Relaxed structures: amorphous Ge48Se45S7

A learned potential made each cell by melting and quenching, and DFT then relaxed it at 0 K.

A cell of the glass, with its volume free (48 Ge, 7 S and 45 Se atoms), relaxed in r2SCAN+rVV10:
100
Lattice="13.6757 0 0 0 13.6757 0 0 0 13.6757" pbc="T T T"
Ge 8.743 0.362 0.013
Ge 5.592 1.695 0.217
Ge 11.922 5.857 0.278
S 10.172 10.267 0.318
Se 6.883 12.643 0.466
Se 6.966 5.636 0.737
Se 0.211 2.076 1.054
Ge 9.067 3.501 1.114
Se 3.14 4.301 1.263
Ge 3.402 10.779 1.584
Se 10.145 1.052 1.749
Se 0.128 6.032 1.663
Se 3.705 7.681 1.681
Se 3.388 13.497 1.66
S 10.351 6.549 1.76
Ge 6.18 8.33 1.829
S 6.51 2.396 2.305
Ge 13.434 11.147 2.28
Ge 9.353 9.457 2.507
Ge 6.702 12.652 2.969
Se 5.359 10.515 3.095
Ge 12.017 6.219 3.309
Ge 2.127 1.101 3.402
Se 1.729 10.103 3.408
Se 11.725 9.768 3.572
S 8.781 11.594 3.569
Se 11.524 3.904 3.844
Ge 4.919 2.905 3.883
Se 5.605 5.422 3.939
Se 13.58 13.189 3.854
Ge 8.228 5.213 4.333
Se 1.406 5.166 4.69
Se 8.308 7.678 4.746
Ge 8.11 0.869 4.778
Ge 12.539 7.961 5.124
Se 3.519 13.407 5.068
Ge 1.499 11.823 5.328
Ge 13.177 4.032 5.532
Ge 7.72 10.584 5.538
S 6.627 2.538 5.703
Ge 11.502 12.459 5.653
Se 4.14 8.265 5.756
Se 10.465 1.185 5.949
Ge 4.668 5.975 6.069
Ge 10.231 8.073 6.192
Se 0.181 1.987 6.471
Se 7.17 12.93 6.494
Ge 2.555 4.926 6.794
Se 8.463 4.707 6.89
Ge 0.142 9.728 6.948
Se 9.822 10.339 6.944
Ge 3.739 1.118 7.143
S 12.346 5.41 7.097
Ge 2.512 8.603 7.513
Se 13.13 12.471 7.6
Ge 6.353 5.548 7.781
Ge 6.132 1.836 7.918
Ge 5.128 11.103 7.911
Ge 1.91 2.805 7.989
Ge 9.345 6.685 8.063
Ge 10.739 1.792 8.291
Se 1.998 6.47 8.494
Ge 8.702 12.87 8.518
Se 3.364 12.883 8.646
Ge 11.74 4.072 8.825
Se 7.183 7.538 8.777
Se 12.902 8.663 8.931
Se 8.503 1.615 9.234
Se 5.412 3.873 9.154
Se 4.063 9.321 9.361
Ge 11.818 13.523 9.502
Ge 11.587 10.605 9.648
Se 6.758 11.81 9.85
Ge 0.266 3.408 9.898
Se 10.275 5.611 9.978
Se 9.495 9.353 10.535
Ge 4.974 13.569 10.53
Ge 2.259 10.693 10.551
Se 13.509 1.229 10.824
Se 4.55 5.892 11.698
Se 0.875 4.764 11.811
Se 9.876 12.991 11.821
Se 1.913 8.486 11.91
Se 13.064 11.005 11.88
S 2.967 1.718 12.135
Ge 7.088 6.749 12.142
Ge 8.27 10.958 12.117
Se 3.855 11.918 12.099
Se 12.179 7.529 12.236
Ge 9.798 8.244 12.712
Se 7.897 2.382 12.763
Se 10.951 3.933 12.905
Se 6.001 9.04 12.902
Ge 3.924 7.787 13.041
Ge 12.024 1.509 13.224
Ge 1.992 13.486 13.175
Ge 1.79 3.167 13.328
Ge 5.154 4.241 13.529
Ge 0.02 9.173 13.542
Ge 11.683 12.164 13.569

A cell of the glass, with its volume free (48 Ge, 7 S and 45 Se atoms), relaxed in r2SCAN+rVV10:
100
Lattice="13.7213 0 0 0 13.7213 0 0 0 13.7213" pbc="T T T"
Ge 10.505 2.718 0.014
S 0.596 4.677 0.043
Se 11.136 8.594 0.031
Se 13.463 0.202 0.402
Ge 5.353 1.277 0.579
Ge 6.508 11.819 0.671
Ge 2.588 4.386 1.089
Se 0.758 10.457 1.133
Ge 9.841 6.484 1.239
Ge 9.59 10.296 1.174
Se 6.547 3.161 1.264
Ge 2.373 0.375 1.394
Ge 13.152 8.403 1.415
Se 8.997 13.42 1.558
Ge 5.984 8.618 1.786
Ge 9.277 2.092 2.398
Se 5.783 6.207 2.474
Se 4.909 13.705 2.459
Se 1.845 2.603 2.612
Se 2.115 6.326 2.719
Ge 11.223 12.93 2.826
Se 8.136 8.996 2.858
S 12.67 5.135 3.004
Ge 0.18 12.031 3.027
Se 4.258 9.338 3.344
Se 11.545 1.609 3.495
Se 9 4.772 3.569
Ge 13.213 8.18 3.945
Ge 7.84 12.868 3.855
Ge 4.029 7.047 3.968
Ge 3.928 2.454 4.062
Ge 7.576 6.746 4.296
Ge 11.052 5.54 4.45
S 12.984 10.436 4.511
Se 7.962 1.564 4.58
Se 2.515 12.078 4.639
Ge 0.541 5.832 4.668
Se 10.923 7.87 4.734
Se 10.106 12.276 4.979
Ge 2.677 0.669 5.359
Ge 10.234 1.032 5.665
Se 2.701 4.064 5.799
Se 6.207 4.576 5.947
Se 0.512 1.166 6.179
Se 12.066 4.242 6.227
Ge 0.775 11.174 6.31
Ge 4.313 6.054 6.387
Se 1.915 8.911 6.4
Se 5.849 12.63 6.406
Se 5.684 8.311 6.561
Se 8.736 7.208 7.167
Ge 4.033 0.161 7.353
Ge 1.066 3.16 7.502
Se 8.463 10.482 7.507
Ge 4 9.888 7.561
Ge 7.551 5.209 7.799
Se 11.851 9.303 7.905
S 0.701 6.374 8.199
Se 9.172 3.608 8.321
Ge 11.226 4.889 8.376
Ge 7.078 12.217 8.375
Se 2.52 12.486 8.64
Se 12.296 13.531 8.629
Se 5.003 1.863 8.714
Ge 10.676 7.353 8.698
Ge 7.031 8.464 8.722
Ge 3.86 6.07 8.945
Ge 1.072 8.619 8.884
Se 8.441 0.269 9.05
Ge 10.192 10.403 9.257
Ge 2.743 2.407 9.426
Se 6.242 5.797 9.685
Se 3.599 8.349 9.673
Ge 10.408 12.844 9.852
Se 12.466 3.773 10.069
Se 5.865 11.133 10.08
Ge 0.564 5.432 10.238
Ge 2.35 0.21 10.569
Se 9.662 8.428 10.585
Ge 13.578 13.394 10.749
Ge 2.866 4.549 10.753
Se 13.396 11.097 11.316
Se 13.304 7.277 11.385
Ge 4.622 12.696 11.544
Ge 9.745 5.316 11.67
Se 8.929 2.939 11.86
Se 10.347 13.273 12.163
Ge 12.221 1.222 12.289
Se 6.64 0.04 12.65
Ge 6.705 4.108 12.684
Ge 4.129 5.413 12.947
Ge 6.016 8.937 12.882
S 7.983 10.321 13.067
Se 7.881 6.315 13.243
Se 2.991 7.546 13.179
S 3.368 1.623 13.32
Se 4.299 10.958 13.257
S 11.152 4.969 13.537
Ge 0.687 6.921 13.496
Ge 12.459 11.625 13.564

A cell of the glass, with its volume free (48 Ge, 7 S and 45 Se atoms), relaxed in r2SCAN+rVV10:
100
Lattice="13.7525 0 0 0 13.7525 0 0 0 13.7525" pbc="T T T"
Se 4.084 12.955 0.098
Se 5.141 3.928 0.177
Ge 2.881 2.908 0.35
Ge 9.107 6.264 0.62
Se 6.946 7.244 0.706
Se 12.393 10.293 0.736
Se 0.433 0.028 0.753
Ge 4.001 5.896 0.92
Ge 0.731 11.349 1.042
Se 9.196 3.85 1.228
Se 1.804 4.902 1.255
Se 7.533 11.491 1.259
Se 4.14 9.579 1.352
Se 10.172 0.276 1.486
Se 6.44 1.238 1.635
Ge 2.69 0.704 1.688
Ge 5.277 11.577 1.75
Se 10.111 7.672 2.334
Ge 12.581 7.088 2.426
Ge 6.805 3.589 2.508
S 12.473 4.658 2.494
Ge 13.706 1.502 2.741
Ge 8.181 13.351 2.839
S 1.03 10.749 3.195
Ge 11.316 1.131 3.326
Ge 10.591 3.621 3.252
Ge 4.43 6.51 3.334
Ge 4.875 1.304 3.646
Ge 0.707 3.926 3.718
S 4.088 4.342 3.95
Se 4.821 12.475 3.977
Se 10.652 10.944 4.241
Se 2.627 7.815 4.267
Ge 6.608 7.21 4.426
Ge 2.377 12.044 4.425
Ge 0.93 0.274 4.684
Ge 9.228 7.272 4.687
Se 7.05 1.935 4.816
Se 6.304 9.552 4.791
Ge 1.028 6.134 4.996
Se 9.56 4.797 5.092
Ge 11.089 13.113 5.098
Se 12.603 7.205 5.525
Se 12.832 3.234 5.694
S 2.369 1.643 5.844
Ge 4.612 4.444 6.151
Se 13.159 13.134 6.316
Ge 9.404 10.489 6.374
S 5.872 6.322 6.456
Ge 2.916 10.725 6.457
Se 0.792 9.674 6.674
Se 9.305 13.103 6.724
Ge 11.484 5.392 6.882
Ge 4.999 9.232 6.9
Ge 6.022 2.363 6.981
Ge 0.995 2.95 7.014
Se 2.202 5.059 7.135
Se 7.826 3.802 7.851
Se 2.767 12.762 7.924
Se 11.455 10.354 8.079
Se 5.97 11.309 8.132
Se 9.467 7.017 8.213
Ge 7.057 0.191 8.76
Ge 1.106 8.643 8.765
Ge 4.022 2.246 9.023
Se 3.297 7.755 8.978
Ge 10.724 12.86 8.956
Se 0.039 2.341 9.082
Ge 11.107 8.32 9.211
Se 13.168 7.014 9.327
Ge 0.539 12.563 9.275
S 10.315 1.785 9.407
Ge 6.935 5.653 9.447
Ge 7.663 10 9.529
Ge 8.092 2.289 9.845
Ge 4.166 12.053 9.781
S 8.555 12.285 10.003
Se 4.761 4.334 10.24
Se 0.958 10.355 10.419
Se 5.251 0.437 10.464
Ge 1.975 1.886 10.456
Ge 10.701 4.642 10.541
Ge 2.698 5.729 10.641
Ge 3.609 9.86 11.104
Se 8.24 4.357 11.285
Se 1.76 13.416 11.282
Ge 10.679 1.385 11.627
Se 10.554 8.851 11.562
Se 6.322 9.833 11.676
Se 11.674 13.02 11.834
Ge 6.306 7.341 11.999
Se 1.467 3.367 12.242
Se 11.748 3.287 12.417
Ge 10.644 6.451 12.37
Ge 9.252 12.361 12.419
Se 8.489 1.021 12.483
Ge 13.059 8.891 12.532
Se 3.733 7.222 12.607
Ge 2.831 10.822 13.442
Se 12.74 6.551 13.537

A cell of the glass, with its volume free (48 Ge, 7 S and 45 Se atoms), relaxed in r2SCAN+rVV10:
100
Lattice="13.7873 0 0 0 13.7873 0 0 0 13.7873" pbc="T T T"
Se 8.202 7.381 0.032
Se 0.654 13.668 0.04
S 10.618 12.797 0.116
Se 4.592 13.337 0.127
Se 2.612 5.863 0.475
Ge 12.706 12.182 0.545
Se 1.935 9.416 0.746
Ge 4.921 10.682 0.747
Se 5.843 4.369 0.789
Se 7.944 1.218 1.053
Se 7.395 11.278 1.097
Se 12.936 6.744 1.249
Se 13.31 3.149 1.324
Se 9.764 4.161 1.646
Ge 3.113 7.708 1.895
Se 5.459 8.096 1.916
Ge 7.731 5.594 2.087
Ge 0.568 1.087 2.264
Se 3.177 2.16 2.386
Se 10.329 9.145 2.372
Ge 4.252 0.013 2.593
Ge 0.49 5.002 2.616
Se 13.279 11.441 2.761
Ge 11.763 0.689 3.215
Se 9.755 12.924 3.222
Ge 2.543 12.162 3.521
Ge 10.708 3.02 3.614
Ge 11.118 10.987 3.57
S 6.232 0.314 3.746
Ge 8.634 7.977 3.779
Se 2.374 7.147 4.074
S 4.302 10.679 4.141
Ge 6.891 3.978 4.347
Ge 12.332 4.826 4.346
Ge 2.939 3.347 4.661
Se 10.652 6.593 4.723
Ge 3.084 9.138 5.173
Se 7.559 11.029 5.378
Ge 8.487 13.292 5.35
Se 9.044 3.025 5.499
Se 12.572 0.43 5.555
S 5.094 2.94 5.73
Ge 2.922 13.464 5.711
Ge 5.276 0.62 5.795
Ge 9.158 9.351 5.898
Se 11.369 10.511 5.917
Se 6.942 5.909 5.957
Se 1.14 10.128 6.063
Ge 9.212 5.357 6.249
Se 1.861 1.745 6.329
Ge 10.739 13.049 6.461
Ge 13.167 5.09 6.822
Se 4.243 8.177 7.088
Se 1.722 5.487 7.18
Ge 2.462 11.639 7.432
Se 6.975 0.676 7.56
S 12.333 6.939 7.83
Se 12.595 3.091 8.069
Se 8.933 8.479 8.179
Ge 3.921 1.973 8.304
Ge 10.168 6.438 8.253
Ge 1.809 7.657 8.371
Ge 4.254 10.213 8.387
S 10.445 13.614 8.638
Se 6.493 10.825 8.694
Se 12.683 10.382 9.138
Se 8.872 2.89 9.248
Ge 0.964 11.59 9.408
Ge 6.454 3.463 9.487
Ge 6.277 13.07 9.454
Se 0.532 0.152 9.602
Se 2.803 3.335 9.899
Se 3.952 13.483 9.935
Ge 12.225 3.919 10.245
Ge 12.07 13.72 10.194
Ge 10.259 5.438 10.523
Se 3.249 7.07 10.475
Ge 3.675 9.39 10.648
Se 6.836 5.663 10.756
Ge 0.057 7.211 10.952
Se 9.227 10.997 10.974
Ge 11.608 11.44 11.033
Ge 8.117 13.287 11.214
Ge 9.151 1.9 11.445
S 6.03 2.12 11.459
Se 1.918 10.766 11.468
Ge 3.607 1.772 11.624
Se 11.742 1.864 11.617
Se 0.28 4.757 11.635
Se 11.419 7.284 11.754
Se 5.582 9.748 12.149
Ge 8.611 5.192 12.423
Ge 4.781 5.396 12.369
Se 12.608 10.251 12.903
Ge 7.46 2.976 13.234
Ge 11.964 5.151 13.337
Ge 0.921 7.458 13.434
Ge 5.831 7.521 13.358
Ge 7.016 13.241 13.557
Ge 9.73 10.494 13.678

A cell of the glass, with its volume free (48 Ge, 7 S and 45 Se atoms), relaxed in r2SCAN+rVV10:
100
Lattice="13.9429 0 0 0 13.9429 0 0 0 13.9429" pbc="T T T"
S 11.47 9.483 0.056
Ge 9.369 8.725 0.169
Ge 2.27 11.625 0.417
Ge 2.6 7.157 0.453
Ge 13.132 13.501 0.477
Ge 7.211 1.288 0.775
Ge 8.976 5.074 0.79
Se 5.77 6.354 1.046
Ge 3.482 4.066 1.247
Se 5.518 13.365 1.276
Ge 12.349 7.951 1.425
Ge 3.208 9.493 1.427
Se 0.929 4.222 1.484
Se 2.601 1.472 1.73
Se 0.231 11.786 1.708
Ge 9.837 0.903 1.792
Se 5.527 9.932 1.81
Ge 6.832 4.198 1.905
Se 12.473 1.219 2.08
Ge 10.355 6.551 2.197
Se 9.439 12.367 2.232
Se 8.932 8.476 2.471
Ge 1.518 6.397 2.876
Ge 4.248 0.37 3.069
Se 13.088 9.041 3.365
Ge 12.466 4.304 3.532
Ge 5.31 6.536 3.458
Se 2.601 9.133 3.776
Se 9.058 1.886 3.905
Se 3.39 5.181 3.901
Ge 4.996 9.011 3.951
Se 2.92 12.62 4.056
Se 7.048 5.142 4.173
Ge 13.519 0.464 4.275
S 5.324 1.655 4.524
Se 10.656 5.887 4.456
S 0.148 5.686 4.713
Se 11.446 13.069 5.146
Ge 12.562 7.449 5.153
Se 7.006 12.275 5.365
Se 12.599 2.614 5.486
Ge 10.471 1.371 5.729
Se 8.397 7.947 5.866
Ge 5.687 10.398 6
Ge 5.641 0.149 6.199
Ge 3.438 12.995 6.341
Se 0.327 10.832 6.394
Se 8.996 4.077 6.808
Se 4.62 7.258 6.854
Se 2.66 4.266 7.086
Se 3.703 10.829 7.22
Ge 12.659 12.308 7.156
Ge 13.807 8.508 7.251
Ge 6.621 8.556 7.291
Ge 1.9 0.228 7.924
Ge 9.209 1.942 7.933
S 13.592 0.286 7.965
Ge 9.518 7.876 7.997
Ge 6.76 1.059 8.242
Se 12.394 5.41 8.27
Ge 10.029 5.493 8.425
Ge 11.611 9.121 8.442
Ge 3.913 5.707 8.511
Ge 2.597 2.518 8.669
Se 11.078 11.481 8.681
Se 6.869 12.773 9.244
Se 7.639 8.517 9.407
Ge 4.904 2.269 9.569
Se 5.75 4.544 9.575
Se 0.987 8.326 9.748
Se 2.671 13.278 10.065
Se 0.867 2.91 10.234
Ge 2.498 6.636 10.329
Se 9.01 4.659 10.444
Ge 13 6.525 10.448
Ge 9.43 2.148 10.526
Ge 3.416 10.771 10.612
Se 11.354 8.323 10.677
Se 11.804 2.279 10.904
Ge 0.328 12.785 11.051
Ge 6.091 13.211 11.446
Ge 1.468 4.782 11.631
Ge 11.259 4.541 11.801
Ge 4.759 1.303 11.907
Se 3.937 7.621 12
Se 1.383 10.751 12.283
S 5.025 11.428 12.256
Ge 5.328 5.444 12.386
S 3.406 4.022 12.627
Se 8.122 13.861 12.733
Se 11.464 12.924 12.815
Se 0.664 0.626 12.867
Se 8.92 6.736 12.919
Se 8.248 10.377 12.903
S 6.101 2.602 13.156
Ge 13.623 5.01 13.429
Se 0.168 7.489 13.628
Se 10.214 3.348 13.707
Ge 3.256 0.018 13.781
Ge 9.443 12.15 13.875

A cell of the glass, with its volume free (48 Ge, 7 S and 45 Se atoms), relaxed in r2SCAN+rVV10:
100
Lattice="13.7798 0 0 0 13.7798 0 0 0 13.7798" pbc="T T T"
Se 2.169 11.039 0.136
S 1.7 0.566 0.229
Se 1.291 4.166 0.598
Se 11.479 5.385 0.606
Ge 5.144 8.094 0.615
Se 5.366 0.459 0.991
Se 8.467 2.774 1.029
Se 12.246 1.6 1.147
Se 5.04 4.311 1.117
Se 5.53 10.538 1.218
Se 9.003 12.13 1.246
Ge 11.863 9.879 1.299
Se 8.772 8.538 1.363
Ge 9.482 4.873 1.882
Se 0.101 8.34 1.889
Ge 3.219 0.694 2.107
Ge 3.071 3.281 2.083
Ge 12.913 3.969 2.089
Se 13.091 11.961 2.199
Se 3.415 7.364 2.275
Ge 7.712 10.41 2.348
Ge 10.165 1.778 2.358
Ge 7.614 6.624 2.453
Ge 3.589 11.545 2.548
Ge 2.214 9.346 2.999
Ge 9.63 13.273 3.249
Ge 4.933 5.606 3.57
Se 10.442 3.591 3.846
Ge 11.608 11.898 4.022
Se 0.79 1.302 4.183
Se 2.871 4.329 4.222
Ge 13.221 8.414 4.171
Se 11.151 9.572 4.479
Ge 1.218 12.519 4.628
S 7.909 13.344 4.648
Se 12.833 6.16 4.727
Se 8.613 7.309 4.691
Ge 7.366 11.096 4.787
Se 4.92 11.008 4.898
Se 4.628 1.04 4.956
Se 6.929 3.957 5.091
S 1.256 9.232 5.165
Ge 12.321 1.336 5.431
Ge 2.418 1.444 6.049
Se 5.024 7.249 5.974
Se 12.818 12.579 6.002
Ge 7.167 6.156 6.097
Ge 5.369 2.824 6.542
Ge 8.859 10.038 6.642
Ge 4.81 12.789 6.659
Se 2.305 12.866 6.979
Ge 13.046 6.381 7.082
Se 9.666 3.961 7.161
Se 13.29 2.513 7.464
Ge 3.079 3.575 7.49
Ge 4.003 6.032 7.837
Se 11.638 8.166 7.848
Se 10.219 0.385 7.947
Se 6.776 1.332 7.904
Ge 11.91 4.355 7.954
Ge 1.594 6.88 8.039
Ge 8.395 5.84 8.234
Se 7.267 9.069 8.217
Ge 9.236 11.982 8.273
Ge 8.605 2.516 9.232
Se 1.227 9.096 9.192
Ge 10.364 6.893 9.398
Se 11.33 11.094 9.384
Se 4.372 11.254 9.5
Ge 0.432 0.745 9.643
Se 6.966 4.524 9.595
Se 3.517 2.712 9.682
Ge 11.824 13.518 9.704
Ge 5.262 0.92 9.945
S 1.141 5.535 9.867
Se 4.504 7.244 10.047
Ge 6.619 10.54 9.971
S 7.847 12.396 10.036
Se 11.521 4.966 10.235
Ge 3.312 9.33 10.429
Ge 13.709 7.529 10.886
Se 1.009 12.436 10.966
Ge 7.528 7.463 11.071
S 9.968 8.03 11.266
Se 13.415 2.389 11.393
Ge 3.014 5.583 11.423
Ge 10.254 10.51 11.666
Se 6.824 1.89 11.772
Ge 8.353 4.025 11.804
S 6.79 9.545 11.947
Se 10.828 13.572 11.931
Ge 3.02 12.999 12.509
Ge 11.189 2.237 12.641
Ge 1.985 2.5 12.615
Se 12.585 10.091 12.601
Se 1.607 7.344 12.767
Ge 3.269 9.126 12.904
Ge 13.175 12.582 12.926
Se 7.443 5.942 13.04
Ge 4.829 2.289 13.3
